Relaxed structures from a DFT study of an adatom of Se on free-standing monolayer 2H-WS2

They can include metastable forms and reference structures, such as a clean host or a free molecule. Learned potentials proposed many of the starting structures, and made any amorphous part.

A slab (S72SeW36, charge -1, net moment 1 μB), relaxed in HSE06:
109
Lattice="18.9535 0 0 -9.4768 16.4142 0 0 0 19" pbc="T T F"
S 7.897 15.503 6.803
S -0.003 1.815 6.855
S 3.158 1.824 6.852
S 6.317 1.823 6.851
S 9.478 1.823 6.851
S 12.637 1.823 6.852
S 15.798 1.814 6.855
S -1.579 4.552 6.855
S 1.577 4.557 6.852
S 4.737 4.559 6.851
S 7.897 4.559 6.851
S 11.058 4.559 6.851
S 14.218 4.557 6.852
S -3.158 7.294 6.853
S 0 7.294 6.853
S 3.158 7.296 6.852
S 6.318 7.296 6.851
S 9.477 7.296 6.851
S 12.636 7.295 6.852
S -4.739 10.032 6.853
S -1.579 10.031 6.853
S 1.581 10.032 6.853
S 4.74 10.034 6.852
S 7.897 10.031 6.852
S 11.055 10.034 6.852
S -6.324 12.77 6.853
S -3.16 12.767 6.852
S 0.002 12.767 6.853
S 3.165 12.77 6.854
S 6.326 12.773 6.855
S 9.469 12.773 6.855
S -7.907 15.505 6.854
S -4.742 15.502 6.852
S -1.579 15.502 6.852
S 1.584 15.502 6.852
S 4.749 15.505 6.855
W 3.159 0.004 8.41
W 6.317 -0.001 8.409
W 9.478 -0.001 8.409
W 12.636 0.004 8.41
W 1.583 2.734 8.411
W 4.738 2.735 8.409
W 7.897 2.735 8.408
W 11.057 2.735 8.408
W 14.212 2.734 8.411
W 17.374 2.729 8.413
W -3.157 5.469 8.411
W -0.001 5.469 8.411
W 3.157 5.471 8.41
W 6.318 5.471 8.408
W 9.477 5.471 8.408
W 12.638 5.471 8.409
W -4.738 8.207 8.41
W -1.579 8.207 8.41
W 1.579 8.207 8.41
W 4.738 8.209 8.41
W 7.897 8.207 8.409
W 11.057 8.209 8.409
W -6.319 10.945 8.41
W -3.159 10.943 8.41
W 0 10.943 8.41
W 3.161 10.945 8.411
W 6.321 10.939 8.41
W 9.474 10.939 8.41
W -4.741 13.678 8.41
W -1.579 13.678 8.409
W 1.583 13.678 8.411
W 4.744 13.681 8.412
W 7.897 13.722 8.411
W 11.051 13.682 8.411
W 6.356 16.393 8.412
W 9.44 16.394 8.411
S 0 1.815 9.973
S 3.159 1.824 9.968
S 6.317 1.824 9.966
S 9.477 1.824 9.966
S 12.635 1.824 9.968
S 15.795 1.815 9.973
S -1.579 4.554 9.97
S 1.579 4.557 9.969
S 4.738 4.559 9.967
S 7.898 4.559 9.965
S 11.057 4.559 9.966
S 14.216 4.557 9.969
S -3.159 7.294 9.968
S 0 7.294 9.968
S 3.159 7.295 9.967
S 6.318 7.295 9.967
S 9.477 7.295 9.967
S 12.636 7.295 9.967
S -4.739 10.032 9.967
S -1.579 10.031 9.967
S 1.58 10.032 9.968
S 4.74 10.033 9.969
S 7.898 10.029 9.968
S 11.055 10.033 9.969
S -6.323 12.77 9.968
S -3.16 12.767 9.967
S 0.001 12.767 9.968
S 3.164 12.77 9.969
S 6.325 12.771 9.972
S 9.47 12.772 9.971
S -7.905 15.505 9.971
S -4.741 15.502 9.968
S -1.579 15.502 9.966
S 1.583 15.502 9.968
S 4.747 15.505 9.972
S 7.898 15.504 10.025
Se 7.9 15.512 12.197

A slab (S72SeW36, charge -2), relaxed in HSE06:
109
Lattice="18.9535 0 0 -9.4768 16.4142 0 0 0 19" pbc="T T F"
S 7.9 15.503 6.705
S -0.002 1.792 6.842
S 3.163 1.825 6.824
S 6.319 1.822 6.823
S 9.478 1.822 6.823
S 12.633 1.826 6.823
S 15.797 1.791 6.843
S -1.578 4.541 6.828
S 1.576 4.553 6.823
S 4.738 4.56 6.823
S 7.898 4.559 6.823
S 11.059 4.561 6.822
S 14.221 4.554 6.822
S -3.157 7.291 6.825
S 0 7.291 6.825
S 3.159 7.296 6.823
S 6.317 7.296 6.823
S 9.48 7.296 6.822
S 12.639 7.296 6.823
S -4.74 10.034 6.825
S -1.578 10.031 6.824
S 1.584 10.034 6.825
S 4.743 10.038 6.823
S 7.899 10.026 6.823
S 11.055 10.037 6.822
S -6.332 12.775 6.828
S -3.162 12.768 6.825
S 0.006 12.768 6.825
S 3.177 12.776 6.828
S 6.347 12.784 6.843
S 9.45 12.784 6.843
S -7.924 15.515 6.842
S -4.745 15.501 6.823
S -1.578 15.5 6.823
S 1.588 15.501 6.823
S 4.769 15.517 6.843
W 3.166 0.013 8.385
W 12.629 0.015 8.385
W 1.596 2.734 8.385
W 4.74 2.736 8.38
W 7.898 2.734 8.379
W 11.056 2.737 8.38
W 14.199 2.736 8.384
W 17.375 2.722 8.389
W -3.155 5.465 8.383
W -0.002 5.465 8.383
W 3.156 5.471 8.38
W 6.318 5.472 8.379
W 9.479 5.472 8.379
W 12.642 5.471 8.38
W -4.737 8.207 8.38
W -1.578 8.206 8.381
W 1.58 8.207 8.381
W 4.738 8.211 8.38
W 7.899 8.205 8.38
W 11.06 8.211 8.38
W -6.32 10.949 8.383
W -3.158 10.943 8.381
W 0.002 10.943 8.381
W 3.165 10.949 8.383
W 6.329 10.929 8.385
W 9.47 10.928 8.384
W -4.744 13.678 8.383
W -1.578 13.678 8.381
W 1.588 13.679 8.383
W 4.752 13.686 8.389
W 11.046 13.685 8.389
W 7.898 13.799 8.399
W -3.16 16.41 8.38
W 0.004 16.41 8.38
W 6.424 16.353 8.399
W 9.377 16.356 8.398
S 0.003 1.806 9.946
S 3.166 1.827 9.942
S 6.32 1.823 9.938
S 9.477 1.823 9.937
S 12.63 1.828 9.942
S 15.793 1.805 9.945
S -1.578 4.547 9.943
S 1.579 4.556 9.943
S 4.739 4.56 9.938
S 7.898 4.559 9.936
S 11.058 4.561 9.937
S 14.218 4.557 9.943
S -3.157 7.293 9.938
S 0.001 7.293 9.938
S 3.16 7.296 9.937
S 6.318 7.295 9.937
S 9.479 7.295 9.937
S 12.638 7.296 9.937
S -4.739 10.033 9.938
S -1.578 10.031 9.938
S 1.583 10.033 9.938
S 4.742 10.034 9.943
S 7.899 10.023 9.942
S 11.056 10.034 9.943
S -6.327 12.772 9.943
S -3.16 12.767 9.938
S 0.004 12.767 9.938
S 3.172 12.773 9.943
S 6.337 12.773 9.946
S 9.461 12.773 9.945
S -7.91 15.512 9.946
S -4.741 15.502 9.943
S -1.578 15.501 9.937
S 1.585 15.502 9.943
S 4.754 15.514 9.946
S 7.9 15.503 10.097
Se 7.898 15.503 12.295

A slab (S72SeW36, charge +1, net moment 1 μB), relaxed in rev-vdW-DF2:
109
Lattice="19.0394 0 0 -9.5197 16.4886 0 0 0 19" pbc="T T F"
S -0.008 1.844 6.885
S 3.18 1.845 6.884
S 6.351 1.831 6.9
S 9.521 1.832 6.904
S 12.692 1.832 6.905
S 15.862 1.831 6.901
S -1.588 4.586 6.902
S 1.587 4.581 6.904
S 4.761 4.585 6.902
S 7.936 4.581 6.903
S 11.107 4.577 6.904
S 14.277 4.581 6.904
S -3.172 7.327 6.905
S -0.001 7.331 6.906
S 3.174 7.332 6.906
S 6.346 7.327 6.905
S 9.518 7.325 6.903
S 12.695 7.326 6.904
S -4.758 10.073 6.903
S -1.584 10.077 6.908
S 1.587 10.075 6.91
S 4.757 10.076 6.907
S 7.931 10.073 6.903
S 11.107 10.069 6.897
S -6.333 12.815 6.888
S -3.17 12.822 6.906
S -0.001 12.824 6.909
S 3.173 12.825 6.909
S 6.344 12.822 6.906
S 9.506 12.814 6.887
S -7.933 15.57 6.917
S -4.751 15.57 6.89
S -1.581 15.573 6.904
S 1.587 15.569 6.907
S 4.754 15.572 6.904
S 7.924 15.572 6.89
W 3.2 0.024 8.462
W 9.522 0.001 8.482
W 12.691 0.001 8.482
W 19.013 0.022 8.462
W 1.586 2.738 8.471
W 7.934 2.749 8.479
W 11.106 2.747 8.482
W 14.279 2.749 8.48
W -1.587 2.752 8.474
W 4.761 2.75 8.474
W -0.001 5.498 8.48
W 3.174 5.499 8.479
W 6.348 5.495 8.48
W 9.523 5.495 8.481
W 12.691 5.495 8.481
W 15.864 5.495 8.481
W -4.759 8.243 8.481
W -1.588 8.245 8.484
W 1.586 8.242 8.485
W 4.762 8.244 8.484
W 7.932 8.243 8.481
W 11.106 8.241 8.478
W -3.173 10.99 8.482
W 0.001 10.993 8.486
W 3.172 10.993 8.486
W 6.345 10.99 8.482
W 9.521 10.989 8.473
W 12.692 10.989 8.474
W -4.762 13.743 8.477
W -1.588 13.743 8.483
W 1.586 13.739 8.486
W 4.761 13.743 8.483
W 7.936 13.744 8.476
W 11.105 13.698 8.46
W -3.17 16.485 8.475
W 6.343 16.484 8.476
S -7.93 15.553 9.987
S -0.005 1.834 10.051
S 3.178 1.835 10.051
S 6.347 1.831 10.052
S 9.519 1.833 10.058
S 12.694 1.833 10.058
S 15.866 1.831 10.052
S -1.587 4.581 10.055
S 1.587 4.572 10.05
S 4.76 4.58 10.054
S 7.935 4.58 10.057
S 11.107 4.578 10.059
S 14.278 4.58 10.057
S -3.174 7.326 10.059
S -0.002 7.327 10.06
S 3.175 7.327 10.06
S 6.348 7.326 10.059
S 9.519 7.327 10.056
S 12.693 7.328 10.056
S -4.764 10.075 10.055
S -1.587 10.077 10.061
S 1.587 10.074 10.062
S 4.76 10.076 10.061
S 7.937 10.076 10.055
S 11.107 10.072 10.053
S -6.346 12.819 10.052
S -3.177 12.824 10.057
S -0.003 12.826 10.062
S 3.176 12.826 10.062
S 6.351 12.824 10.056
S 9.519 12.819 10.051
S -4.76 15.577 10.052
S -1.585 15.575 10.058
S 1.587 15.572 10.061
S 4.758 15.575 10.058
S 7.934 15.577 10.052
Se -7.924 15.527 12.116

A slab (S72SeW36), relaxed in rev-vdW-DF2:
109
Lattice="19.0394 0 0 -9.5197 16.4886 0 0 0 19" pbc="T T F"
S -0.002 1.845 6.886
S 3.175 1.845 6.886
S 6.346 1.832 6.897
S 9.52 1.832 6.897
S 12.693 1.832 6.897
S 15.867 1.832 6.898
S -1.587 4.584 6.898
S 1.587 4.582 6.901
S 4.76 4.584 6.897
S 7.933 4.58 6.897
S 11.106 4.58 6.897
S 14.28 4.58 6.897
S -3.172 7.329 6.899
S 0 7.329 6.9
S 3.173 7.329 6.9
S 6.346 7.329 6.899
S 9.519 7.328 6.897
S 12.693 7.328 6.897
S -4.757 10.074 6.897
S -1.586 10.076 6.9
S 1.587 10.076 6.902
S 4.759 10.076 6.9
S 7.93 10.074 6.897
S 11.106 10.077 6.897
S -6.337 12.817 6.885
S -3.172 12.824 6.901
S 0.001 12.824 6.9
S 3.173 12.824 6.901
S 6.345 12.824 6.901
S 9.51 12.817 6.886
S -7.933 15.573 6.916
S -4.749 15.568 6.886
S -1.583 15.571 6.897
S 1.587 15.572 6.899
S 4.756 15.571 6.898
S 7.921 15.568 6.886
W 3.201 0.017 8.46
W 9.52 0.001 8.473
W 12.693 0.001 8.473
W 19.011 0.016 8.46
W 1.587 2.744 8.471
W 7.933 2.748 8.471
W 11.106 2.748 8.472
W 14.279 2.748 8.472
W -1.584 2.751 8.471
W 4.757 2.751 8.47
W -3.174 5.496 8.473
W -0.001 5.497 8.475
W 3.174 5.497 8.475
W 6.347 5.496 8.473
W 9.52 5.496 8.471
W 12.693 5.496 8.472
W -4.76 8.244 8.473
W -1.586 8.244 8.475
W 1.587 8.244 8.476
W 4.76 8.244 8.475
W 7.933 8.244 8.473
W 11.106 8.244 8.471
W -6.342 10.993 8.47
W -3.173 10.991 8.475
W 0 10.992 8.476
W 3.173 10.993 8.476
W 6.346 10.991 8.475
W 9.515 10.993 8.47
W -4.764 13.743 8.47
W -1.585 13.741 8.475
W 1.587 13.74 8.476
W 4.759 13.741 8.475
W 7.937 13.743 8.471
W 11.106 13.708 8.459
W -3.172 16.485 8.47
W 6.345 16.485 8.471
S -0.002 1.83 10.048
S 3.176 1.83 10.047
S 6.345 1.831 10.045
S 9.519 1.833 10.047
S 12.693 1.833 10.047
S 15.867 1.832 10.045
S -1.588 4.58 10.049
S 1.587 4.576 10.048
S 4.761 4.58 10.049
S 7.934 4.579 10.047
S 11.106 4.58 10.046
S 14.279 4.58 10.047
S -3.175 7.328 10.049
S 6.348 7.328 10.049
S 9.521 7.328 10.047
S 12.692 7.328 10.047
S -4.76 10.075 10.048
S 7.934 10.075 10.049
S 11.106 10.078 10.045
S -6.349 12.823 10.047
S -3.177 12.826 10.047
S 6.35 12.826 10.048
S 9.523 12.823 10.047
S -7.934 15.573 9.994
S -4.76 15.576 10.047
S -1.586 15.573 10.049
S 1.586 15.574 10.049
S 4.759 15.573 10.049
S 7.933 15.576 10.048
S 0 7.328 10.051
S 3.174 7.328 10.051
S -1.587 10.076 10.051
S 1.587 10.076 10.051
S 4.76 10.076 10.051
S 0 12.825 10.051
S 3.173 12.825 10.051
Se -7.935 15.574 12.115

A slab (S72SeW36, charge -1, net moment 1 μB), relaxed in rev-vdW-DF2:
109
Lattice="19.0394 0 0 -9.5197 16.4886 0 0 0 19" pbc="T T F"
S -0.001 1.828 6.83
S 3.173 1.832 6.835
S 6.346 1.832 6.837
S 9.52 1.832 6.837
S 12.693 1.832 6.835
S 15.868 1.828 6.83
S -1.587 4.576 6.837
S 1.585 4.58 6.836
S 4.759 4.58 6.837
S 7.933 4.58 6.837
S 11.107 4.58 6.837
S 14.281 4.58 6.836
S -3.173 7.328 6.839
S 0 7.328 6.839
S 3.172 7.329 6.838
S 6.346 7.329 6.837
S 9.52 7.329 6.837
S 12.694 7.329 6.838
S -4.76 10.077 6.839
S -1.587 10.076 6.839
S 1.586 10.077 6.839
S 4.759 10.078 6.836
S 7.933 10.076 6.835
S 11.107 10.078 6.836
S -6.35 12.827 6.837
S -3.173 12.824 6.839
S 0 12.824 6.839
S 3.177 12.827 6.837
S 6.349 12.828 6.83
S 9.517 12.828 6.83
S -7.937 15.574 6.83
S -4.761 15.571 6.836
S -1.587 15.571 6.838
S 1.587 15.571 6.836
S 4.764 15.573 6.83
S 7.933 15.573 6.783
W 3.173 0.002 8.409
W 6.345 -0.001 8.412
W 9.521 -0.001 8.412
W 12.693 0.002 8.409
W 1.588 2.747 8.409
W 4.759 2.748 8.411
W 7.933 2.748 8.412
W 11.107 2.747 8.411
W 14.278 2.747 8.409
W 17.453 2.74 8.408
W -3.172 5.494 8.412
W -0.002 5.494 8.412
W 3.172 5.496 8.412
W 6.346 5.496 8.412
W 9.52 5.496 8.412
W 12.694 5.496 8.412
W -4.759 8.245 8.413
W -1.587 8.244 8.414
W 1.586 8.245 8.413
W 4.759 8.246 8.412
W 7.933 8.246 8.411
W 11.107 8.246 8.412
W -6.347 10.995 8.412
W -3.173 10.992 8.414
W 0 10.992 8.414
W 3.174 10.995 8.412
W 6.348 10.992 8.409
W 9.518 10.992 8.409
W -4.762 13.74 8.413
W -1.587 13.74 8.414
W 1.589 13.74 8.412
W 4.767 13.745 8.408
W 11.099 13.745 8.408
W 7.933 13.773 8.4
W 6.375 16.472 8.4
W 9.491 16.472 8.4
S -0.002 1.82 9.985
S 3.171 1.831 9.985
S 6.345 1.832 9.987
S 9.521 1.832 9.987
S 12.695 1.831 9.985
S 15.868 1.82 9.985
S -1.587 4.571 9.986
S 1.584 4.576 9.987
S 4.759 4.579 9.987
S 7.933 4.58 9.987
S 11.107 4.579 9.987
S 14.282 4.576 9.987
S -3.173 7.326 9.989
S 0 7.327 9.989
S 3.173 7.328 9.987
S 6.348 7.329 9.987
S 9.519 7.329 9.987
S 12.693 7.328 9.987
S -4.761 10.077 9.989
S -1.587 10.076 9.989
S 1.588 10.077 9.989
S 4.762 10.08 9.987
S 7.933 10.079 9.984
S 11.104 10.08 9.987
S -6.355 12.829 9.986
S -3.175 12.825 9.989
S 0.002 12.825 9.989
S 3.182 12.829 9.986
S 6.356 12.832 9.985
S 9.51 12.832 9.985
S -7.944 15.577 9.985
S -4.764 15.573 9.987
S -1.587 15.573 9.987
S 1.591 15.573 9.987
S 4.771 15.577 9.985
S 7.933 15.572 10.018
Se 7.932 15.571 12.217

A slab (S72SeW36, charge -2), relaxed in rev-vdW-DF2:
109
Lattice="19.0394 0 0 -9.5197 16.4886 0 0 0 19" pbc="T T F"
S 7.934 15.573 6.679
S -0.003 1.808 6.802
S 3.173 1.832 6.792
S 6.345 1.831 6.791
S 9.52 1.831 6.791
S 12.692 1.833 6.792
S 15.868 1.807 6.802
S -1.587 4.565 6.795
S 1.582 4.576 6.791
S 4.758 4.58 6.791
S 7.933 4.58 6.792
S 11.108 4.58 6.791
S 14.285 4.577 6.79
S -3.172 7.326 6.794
S -0.001 7.326 6.794
S 3.172 7.329 6.792
S 6.346 7.329 6.791
S 9.52 7.329 6.791
S 12.694 7.329 6.792
S -4.761 10.078 6.794
S -1.586 10.077 6.792
S 1.588 10.078 6.794
S 4.761 10.083 6.791
S 7.933 10.075 6.792
S 11.106 10.082 6.79
S -6.36 12.832 6.795
S -3.176 12.825 6.794
S 0.003 12.825 6.794
S 3.187 12.832 6.795
S 6.367 12.839 6.802
S 9.499 12.839 6.803
S -7.956 15.582 6.802
S -4.765 15.57 6.791
S -1.587 15.571 6.792
S 1.592 15.57 6.791
S 4.783 15.583 6.802
W 3.177 0.008 8.368
W 12.689 0.009 8.368
W 1.595 2.747 8.368
W 4.759 2.747 8.366
W 7.933 2.747 8.366
W 11.107 2.748 8.366
W 14.27 2.749 8.368
W 17.453 2.734 8.371
W -3.17 5.491 8.369
W -0.004 5.491 8.369
W 3.169 5.495 8.366
W 6.345 5.496 8.366
W 9.52 5.496 8.366
W 12.697 5.495 8.366
W -4.759 8.245 8.367
W -1.587 8.245 8.368
W 1.586 8.245 8.367
W 4.759 8.249 8.366
W 7.933 8.245 8.366
W 11.108 8.248 8.366
W -6.349 10.998 8.369
W -3.173 10.992 8.368
W 0 10.992 8.368
W 3.176 10.998 8.369
W 6.352 10.984 8.368
W 9.515 10.983 8.368
W -4.766 13.74 8.369
W -1.587 13.74 8.367
W 1.593 13.74 8.369
W 4.773 13.748 8.371
W 11.094 13.747 8.371
W 7.933 13.842 8.373
W 6.434 16.438 8.372
W 9.433 16.439 8.372
W -3.176 16.486 8.366
W 0.003 16.486 8.366
S -0.001 1.812 9.947
S 3.174 1.833 9.943
S 6.345 1.832 9.942
S 9.521 1.833 9.942
S 12.692 1.833 9.943
S 15.866 1.812 9.946
S -1.587 4.567 9.945
S 1.583 4.576 9.945
S 4.759 4.579 9.942
S 7.933 4.58 9.94
S 11.106 4.579 9.942
S 14.283 4.577 9.946
S -3.173 7.326 9.942
S -0.001 7.326 9.942
S 3.173 7.328 9.941
S 6.347 7.329 9.942
S 9.519 7.329 9.942
S 12.693 7.328 9.941
S -4.761 10.078 9.942
S -1.586 10.077 9.942
S 1.588 10.078 9.942
S 4.761 10.081 9.946
S 7.933 10.074 9.943
S 11.105 10.081 9.946
S -6.358 12.831 9.945
S -3.175 12.825 9.942
S 0.002 12.825 9.942
S 3.186 12.832 9.945
S 6.364 12.834 9.947
S 9.502 12.834 9.946
S -7.95 15.582 9.947
S -4.765 15.572 9.945
S -1.587 15.572 9.941
S 1.592 15.572 9.946
S 4.777 15.583 9.947
S 7.934 15.573 10.072
Se 7.934 15.572 12.321
